Relaxed structures from a DFT study of Sn on Si's site next to interstitial N in Si (Fd-3m)

They can include metastable forms, forms that only their symmetry keeps from distorting, and reference structures, such as a clean host or a free molecule. Many lattices were held, and may come from another functional. Learned potentials proposed many of the starting structures, and made any amorphous part.

A supercell with the defect (1 N, 215 Si and 1 Sn atoms, net moment 1 μB), relaxed in HSE06:
217
Lattice="16.3327 0 0 0 0 16.3327 0 -16.3327 0" pbc="T T T"
Si 6.148 -15.65 0.687
Si 11.558 -15.652 0.691
Si 0.69 -15.648 0.692
Si 3.43 -12.913 0.699
Si 8.849 -12.931 0.675
Si 14.291 -12.919 0.69
Si 0.69 -10.176 0.69
Si 6.129 -10.206 0.682
Si 11.57 -10.21 0.676
Si 3.405 -7.485 0.675
Si 8.845 -7.491 0.681
Si 14.289 -7.51 0.685
Si 0.685 -4.775 0.687
Si 6.123 -4.766 0.675
Si 11.551 -4.792 0.698
Si 8.814 -2.051 0.69
Si 14.287 -2.051 0.692
Si 3.414 -2.046 0.686
Si 4.794 -14.282 2.034
Si 10.201 -14.289 2.046
Si 15.656 -14.284 2.04
Si 7.491 -11.569 2.04
Si 12.928 -11.562 2.046
Si 2.054 -11.545 2.036
Si 10.207 -8.852 2.04
Si 4.765 -8.844 2.04
Si 12.921 -6.157 2.032
Si 2.046 -6.133 2.044
Si 7.483 -6.127 2.04
Si 4.772 -3.407 2.044
Si 10.184 -3.415 2.035
Si 15.654 -3.414 2.039
Si 2.053 -0.683 2.038
Si 12.923 -0.685 2.04
Si 15.654 -8.845 2.052
Si 7.484 -0.683 2.053
Si 8.84 -15.653 3.404
Si 14.292 -15.653 3.389
Si 3.436 -15.65 3.371
Si 0.69 -12.91 3.381
Si 6.134 -12.926 3.407
Si 11.562 -12.924 3.398
Si 3.409 -10.198 3.412
Si 8.849 -10.211 3.403
Si 14.291 -10.201 3.403
Si 0.685 -7.495 3.404
Si 6.124 -7.486 3.403
Si 11.564 -7.496 3.408
Si 3.41 -4.771 3.397
Si 8.837 -4.77 3.412
Si 14.288 -4.799 3.369
Si 11.548 -2.052 3.38
Si 0.687 -2.048 3.389
Si 6.133 -2.046 3.404
Si 2.089 -14.265 4.697
Si 12.929 -14.29 4.743
Si 15.661 -11.557 4.749
Si 15.646 -6.145 4.745
Si 12.903 -3.452 4.695
Si 2.048 -3.409 4.746
Si 4.783 -0.675 4.745
Si 10.195 -0.689 4.749
Si 15.657 -0.684 4.738
Si 7.483 -14.291 4.766
Si 4.774 -11.561 4.767
Si 10.208 -11.569 4.768
Si 2.045 -8.843 4.776
Si 7.487 -8.848 4.762
Si 12.93 -8.843 4.767
Si 4.765 -6.126 4.768
Si 10.201 -6.134 4.767
Si 7.482 -3.406 4.777
Si 0.745 -15.629 6.024
Si 14.268 -2.108 6.019
Si 6.125 -15.652 6.13
Si 11.551 -15.647 6.085
Si 3.411 -12.926 6.118
Si 8.841 -12.933 6.121
Si 14.286 -12.913 6.086
Si 0.683 -10.21 6.132
Si 6.131 -10.203 6.13
Si 11.571 -10.203 6.122
Si 3.405 -7.479 6.136
Si 8.842 -7.493 6.13
Si 14.291 -7.485 6.131
Si 0.688 -4.794 6.081
Si 6.118 -4.766 6.136
Si 11.565 -4.772 6.119
Si 3.432 -2.049 6.082
Si 8.849 -2.044 6.132
Si 15.732 -14.252 7.356
Si 15.628 -3.451 7.391
Si 12.893 -0.76 7.351
Si 2.091 -0.656 7.394
Si 4.76 -14.289 7.49
Si 10.201 -14.297 7.468
Si 2.047 -11.575 7.489
Si 7.489 -11.569 7.489
Si 12.936 -11.564 7.47
Si 10.208 -8.85 7.49
Si 4.766 -8.843 7.489
Si 15.653 -8.848 7.492
Si 2.034 -6.112 7.486
Si 7.483 -6.127 7.489
Si 12.928 -6.12 7.491
Si 4.751 -3.395 7.487
Si 10.215 -3.407 7.49
Si 7.487 -0.681 7.492
Si 14.564 -15.926 8.45
Si 0.556 -1.918 8.617
Si 3.394 -15.659 8.842
Si 0.681 -12.942 8.848
Si 6.125 -12.929 8.849
Si 11.578 -12.942 8.791
Si 3.407 -10.207 8.848
Si 0.68 -7.479 8.849
Si 11.567 -7.486 8.849
Si 8.846 -4.767 8.848
Si 14.298 -4.753 8.841
Si 6.118 -2.041 8.849
Si 11.582 -2.04 8.845
Si 8.853 -15.654 8.851
Si 8.848 -10.209 8.854
Si 14.293 -10.215 8.852
Si 6.096 -7.457 8.852
Si 3.313 -4.674 8.853
N 15.703 -0.734 9.148
Sn 13.165 -14.531 10.182
Si 2.034 -14.304 10.216
Si 7.487 -14.293 10.207
Si 4.764 -11.569 10.212
Si 10.228 -11.59 10.194
Si 15.689 -11.545 10.212
Si 2.056 -8.83 10.206
Si 7.473 -8.833 10.204
Si 12.932 -8.849 10.207
Si 4.71 -6.071 10.194
Si 10.209 -6.124 10.212
Si 15.648 -6.116 10.207
Si 7.468 -3.418 10.205
Si 12.944 -3.391 10.216
Si 1.886 -3.248 10.172
Si 4.755 -0.677 10.207
Si 10.183 -0.717 10.212
Si 15.402 -0.424 10.822
Si 6.122 -15.652 11.567
Si 3.399 -12.934 11.571
Si 8.86 -12.939 11.562
Si 0.707 -10.187 11.568
Si 6.127 -10.204 11.568
Si 11.578 -10.221 11.562
Si 3.402 -7.464 11.565
Si 8.844 -7.488 11.568
Si 14.29 -7.484 11.567
Si 6.103 -4.764 11.565
Si 11.574 -4.758 11.572
Si 0.656 -4.726 11.558
Si 8.826 -2.069 11.567
Si 3.364 -2.018 11.557
Si 11.511 -15.784 11.664
Si 14.422 -12.877 11.66
Si 0.773 -15.552 11.774
Si 14.192 -2.126 11.772
Si 4.766 -14.291 12.934
Si 10.206 -14.303 12.938
Si 2.048 -11.563 12.939
Si 7.496 -11.57 12.921
Si 12.944 -11.57 12.936
Si 10.209 -8.857 12.921
Si 4.766 -8.835 12.922
Si 15.656 -8.843 12.924
Si 2.033 -6.098 12.911
Si 7.474 -6.127 12.922
Si 12.93 -6.128 12.934
Si 4.736 -3.394 12.91
Si 10.201 -3.409 12.938
Si 7.482 -0.684 12.924
Si 15.653 -3.452 13.014
Si 2.094 -0.683 13.017
Si 15.704 -14.223 13.076
Si 12.859 -0.732 13.078
Si 8.839 -15.657 14.295
Si 3.443 -15.639 14.345
Si 14.287 -15.649 14.328
Si 6.131 -12.926 14.285
Si 11.578 -12.938 14.288
Si 3.411 -10.198 14.286
Si 8.85 -10.211 14.289
Si 14.296 -10.202 14.293
Si 0.68 -7.472 14.278
Si 6.125 -7.486 14.291
Si 11.564 -7.493 14.285
Si 3.398 -4.759 14.286
Si 8.835 -4.773 14.285
Si 14.279 -4.802 14.342
Si 0.683 -2.045 14.327
Si 6.11 -2.041 14.276
Si 0.725 -12.874 14.389
Si 11.511 -2.087 14.39
Si 7.488 -14.29 15.648
Si 4.773 -11.56 15.646
Si 10.212 -11.573 15.646
Si 12.929 -8.851 15.646
Si 2.044 -8.833 15.638
Si 7.487 -8.849 15.65
Si 4.761 -6.123 15.646
Si 10.199 -6.134 15.645
Si 7.471 -3.405 15.637
Si 2.074 -14.279 15.696
Si 12.925 -14.286 15.673
Si 15.653 -11.531 15.691
Si 15.654 -6.15 15.676
Si 2.049 -3.41 15.668
Si 12.918 -3.435 15.695
Si 4.791 -0.683 15.678
Si 10.17 -0.682 15.692
Si 15.652 -0.68 15.678
